Relaxed structures from a DFT study of these cases:
- bulk polar (Pca21) ZrO2; stress-free
- bulk fcc Pd; stress-free
- a shorted capacitor of polar (Pca21) ZrO2 (001) between Pd(111) electrodes; 8 cation planes thick, fcc Pd strained to fit the film, abrupt single-domain model

They can include metastable forms, forms that only their symmetry keeps from distorting, and reference structures, such as a clean host or a free molecule. Many lattices were held, and may come from another functional. Learned potentials proposed many of the starting structures, and made any amorphous part.

A periodic stack of film and electrode (32 O, 20 Pd and 16 Zr atoms), relaxed in r2SCAN+rVV10 with its third lattice vector free:
68
Lattice="0 5.0591 0 -5.2694 0 0 -1.0872 2.3398 31.7861" pbc="T T T"
O -1.924 0.914 0.592
O -4.555 1.586 0.599
O -1.245 3.565 1.233
O -3.88 3.987 1.244
Zr -5.095 2.58 2.504
Zr -2.459 4.979 2.5
O -0.676 0.868 3.156
O -3.312 1.628 3.16
O -1.391 3.575 3.753
O -4.025 3.981 3.756
Zr -2.789 2.61 5.046
Zr -5.423 4.947 5.046
O -1.945 0.871 5.685
O -4.579 1.626 5.686
O -1.229 3.573 6.297
O -3.864 3.983 6.298
Zr -5.094 2.601 7.581
Zr -2.46 4.956 7.581
O -0.668 0.865 8.216
O -3.302 1.632 8.216
O -1.386 3.571 8.835
O -4.02 3.986 8.835
Zr -2.795 2.605 10.116
Zr -5.43 4.954 10.114
O -1.962 0.854 10.729
O -4.598 1.648 10.727
O -1.239 3.566 11.376
O -3.873 3.995 11.376
Zr -5.085 2.599 12.64
Zr -2.448 4.96 12.642
O -3.254 1.689 13.19
O -0.62 5.874 13.2
O -1.356 3.548 13.922
O -3.995 4.011 13.923
Zr -2.815 2.6 15.138
Zr -5.454 4.951 15.156
O -2.064 5.804 15.546
O -4.687 1.741 15.55
O -1.322 3.499 16.488
O -3.95 4.029 16.49
Zr -5.09 2.524 17.552
Zr -2.453 5.011 17.558
O -3.181 1.798 17.807
O -5.81 5.728 17.752
Pd -4.412 3.81 19.942
Pd -1.788 3.75 19.951
Pd -5.803 6.252 19.953
Pd -3.174 6.373 19.971
Pd -5.754 2.759 22.195
Pd -3.124 2.808 22.248
Pd -4.445 5.331 22.234
Pd -1.822 5.325 22.224
Pd -1.835 1.828 24.448
Pd -5.754 4.33 24.441
Pd -4.469 1.822 24.464
Pd -3.118 4.349 24.485
Pd -5.846 5.882 26.64
Pd -4.46 3.359 26.722
Pd -1.831 3.374 26.729
Pd -3.208 5.892 26.674
Pd -5.942 2.346 28.885
Pd -3.313 2.33 28.929
Pd -4.733 4.771 28.914
Pd -2.088 4.788 28.954
O -5.274 6.126 30.522
O -2.643 6.145 30.514
Zr -3.896 5.019 31.768
Zr -1.246 7.223 31.776
